Relaxed structures from a DFT study of the asymmetric 48.9° grain boundary (1 -4 0)/(-10 -2 7) (Σ51) in fcc Ir

They can include metastable forms and reference structures, such as a clean host or a free molecule. Learned potentials proposed many of the starting structures, and made any amorphous part.

A form of the boundary (Ir205), relaxed in r2SCAN:
205
Lattice="9.8028 0 0.0042 3.0163 9.3272 -0.003 -0.6207 2.091 32.681" pbc="T T T"
Ir 4.901 0 0
Ir 2.648 3.097 0
Ir 10.185 6.215 0.001
Ir 10.556 8.865 0.443
Ir 5.275 2.65 0.468
Ir 3.025 5.771 0.485
Ir 7.911 2.189 0.939
Ir 5.653 5.306 0.934
Ir 3.398 8.417 0.946
Ir 0.741 1.734 1.38
Ir 8.294 4.847 1.387
Ir 6.047 7.956 1.41
Ir 3.399 1.272 1.861
Ir 10.94 4.386 1.876
Ir 8.682 7.513 1.856
Ir 6.031 0.811 2.348
Ir 3.763 3.944 2.345
Ir 11.296 7.048 2.346
Ir 8.66 0.339 2.779
Ir 6.4 3.489 2.785
Ir 4.156 6.592 2.816
Ir 9.042 3.017 3.239
Ir 6.791 6.132 3.256
Ir 4.545 9.216 3.257
Ir 1.852 2.518 3.69
Ir 9.41 5.682 3.713
Ir 7.166 8.765 3.763
Ir 4.537 2.078 4.185
Ir 2.248 5.265 4.206
Ir 9.8 8.313 4.253
Ir 7.132 1.65 4.649
Ir 4.919 4.777 4.7
Ir 2.637 7.846 4.734
Ir 9.763 1.106 5.06
Ir 7.519 4.326 5.144
Ir 5.26 7.384 5.187
Ir 10.181 3.893 5.549
Ir 2.683 0.67 5.593
Ir 7.922 6.91 5.557
Ir 3.029 3.41 5.821
Ir 10.57 6.486 6.124
Ir 8.302 9.641 6.116
Ir 5.582 2.953 6.544
Ir 10.923 9.218 6.533
Ir 3.378 6.04 6.641
Ir 8.376 2.497 6.8
Ir 6.074 5.604 7.034
Ir 1.144 2.054 7.118
Ir 3.87 8.726 7.059
Ir 8.71 5.137 7.475
Ir 7.741 7.862 7.868
Ir 3.336 3.235 8.212
Ir 2.979 0.557 8.384
Ir 11.595 7.584 8.364
Ir 1.384 5.026 8.743
Ir 6.996 2.841 8.758
Ir 5.476 7.275 8.95
Ir 9.685 9.467 8.969
Ir 5.178 4.62 9.445
Ir 1.037 2.389 9.472
Ir 9.311 6.802 9.579
Ir 3.644 9.04 9.717
Ir 4.811 1.945 9.894
Ir 8.943 4.181 10.026
Ir 3.296 6.398 10.184
Ir 7.42 8.642 10.353
Ir 8.559 1.541 10.483
Ir 2.904 3.799 10.719
Ir 7.042 5.999 10.834
Ir 11.201 8.237 10.921
Ir 2.535 1.09 11.166
Ir 6.68 3.358 11.288
Ir 10.812 5.563 11.435
Ir 5.162 7.787 11.591
Ir 9.307 9.988 11.732
Ir 0.641 2.936 11.973
Ir 4.798 5.135 12.075
Ir 8.946 7.373 12.215
Ir 3.26 9.585 12.37
Ir 4.418 2.482 12.531
Ir 8.546 4.716 12.692
Ir 2.898 6.941 12.817
Ir 7.046 9.166 13.031
Ir 8.165 2.062 13.145
Ir 2.525 4.288 13.352
Ir 6.665 6.523 13.465
Ir 10.825 8.737 13.614
Ir 2.135 1.634 13.782
Ir 6.296 3.862 13.955
Ir 10.44 6.081 14.071
Ir 4.784 8.314 14.248
Ir 5.92 1.201 14.395
Ir 10.058 3.44 14.594
Ir 4.41 5.658 14.706
Ir 8.568 7.88 14.861
Ir 2.902 10.107 15.021
Ir 4.036 3.002 15.165
Ir 8.183 5.229 15.328
Ir 2.526 7.453 15.457
Ir 6.673 9.676 15.651
Ir 7.803 2.573 15.781
Ir 2.146 4.806 15.961
Ir 6.297 7.028 16.094
Ir 10.442 9.25 16.262
Ir 1.77 2.153 16.42
Ir 5.915 4.375 16.588
Ir 10.067 6.597 16.721
Ir 4.41 8.83 16.901
Ir 5.539 1.727 17.032
Ir 9.687 3.95 17.225
Ir 4.03 6.175 17.354
Ir 8.177 8.401 17.517
Ir 9.31 1.296 17.661
Ir 3.644 3.523 17.821
Ir 7.802 5.745 17.976
Ir 2.154 7.963 18.088
Ir 6.293 10.202 18.287
Ir 7.429 3.089 18.434
Ir 1.773 5.322 18.612
Ir 5.916 7.541 18.728
Ir 10.077 9.769 18.9
Ir 1.388 2.666 19.068
Ir 5.547 4.88 19.217
Ir 9.688 7.115 19.33
Ir 4.047 9.341 19.537
Ir 5.167 2.237 19.651
Ir 9.315 4.462 19.866
Ir 3.666 6.687 19.991
Ir 7.794 8.921 20.151
Ir 8.952 1.818 20.312
Ir 3.266 4.03 20.467
Ir 7.415 6.268 20.607
Ir 11.572 8.467 20.709
Ir 2.906 1.415 20.95
Ir 7.051 3.616 21.091
Ir 1.4 5.841 21.247
Ir 5.532 8.045 21.394
Ir 9.678 10.313 21.516
Ir 1.012 3.166 21.762
Ir 5.17 5.404 21.848
Ir 9.308 7.604 21.963
Ir 3.654 9.862 22.2
Ir 4.793 2.761 22.329
Ir 8.916 5.006 22.498
Ir 3.269 7.222 22.656
Ir 7.401 9.458 22.788
Ir 8.569 2.363 22.965
Ir 2.902 4.601 23.103
Ir 7.034 6.783 23.237
Ir 11.176 9.014 23.21
Ir 2.527 1.936 23.713
Ir 6.737 4.129 23.733
Ir 10.828 6.377 23.94
Ir 5.216 8.562 23.924
Ir 0.618 3.819 24.318
Ir 9.233 10.846 24.298
Ir 8.876 8.168 24.47
Ir 4.472 3.541 24.814
Ir 3.503 6.266 25.207
Ir 8.343 2.677 25.623
Ir 6.138 5.799 25.649
Ir 11.069 9.349 25.564
Ir 3.837 8.906 25.882
Ir 8.835 5.363 26.041
Ir 1.289 2.185 26.149
Ir 6.63 8.45 26.138
Ir 3.91 1.762 26.566
Ir 1.643 4.917 26.558
Ir 9.184 7.993 26.861
Ir 4.291 4.493 27.126
Ir 2.031 7.51 27.133
Ir 9.529 10.733 27.089
Ir 6.953 4.019 27.495
Ir 4.694 7.077 27.538
Ir 2.45 10.297 27.622
Ir 9.576 3.557 27.949
Ir 7.294 6.626 27.982
Ir 5.08 9.753 28.033
Ir 2.413 3.09 28.429
Ir 9.965 6.138 28.476
Ir 7.675 9.325 28.497
Ir 5.047 2.638 28.919
Ir 2.803 5.721 28.969
Ir 10.36 8.885 28.992
Ir 7.667 2.187 29.425
Ir 5.421 5.271 29.427
Ir 3.171 8.386 29.443
Ir 8.057 4.811 29.866
Ir 5.812 7.915 29.897
Ir 3.553 11.064 29.903
Ir 0.917 4.355 30.336
Ir 8.45 7.46 30.337
Ir 6.181 10.592 30.334
Ir 3.531 3.89 30.826
Ir 1.272 7.018 30.806
Ir 8.814 10.131 30.821
Ir 6.166 3.447 31.272
Ir 3.919 6.556 31.295
Ir 11.472 9.669 31.302
Ir 8.814 2.986 31.737
Ir 6.559 6.097 31.748
Ir 4.302 9.214 31.743
Ir 1.656 2.539 32.239
Ir 9.188 5.632 32.197
Ir 6.938 8.753 32.214
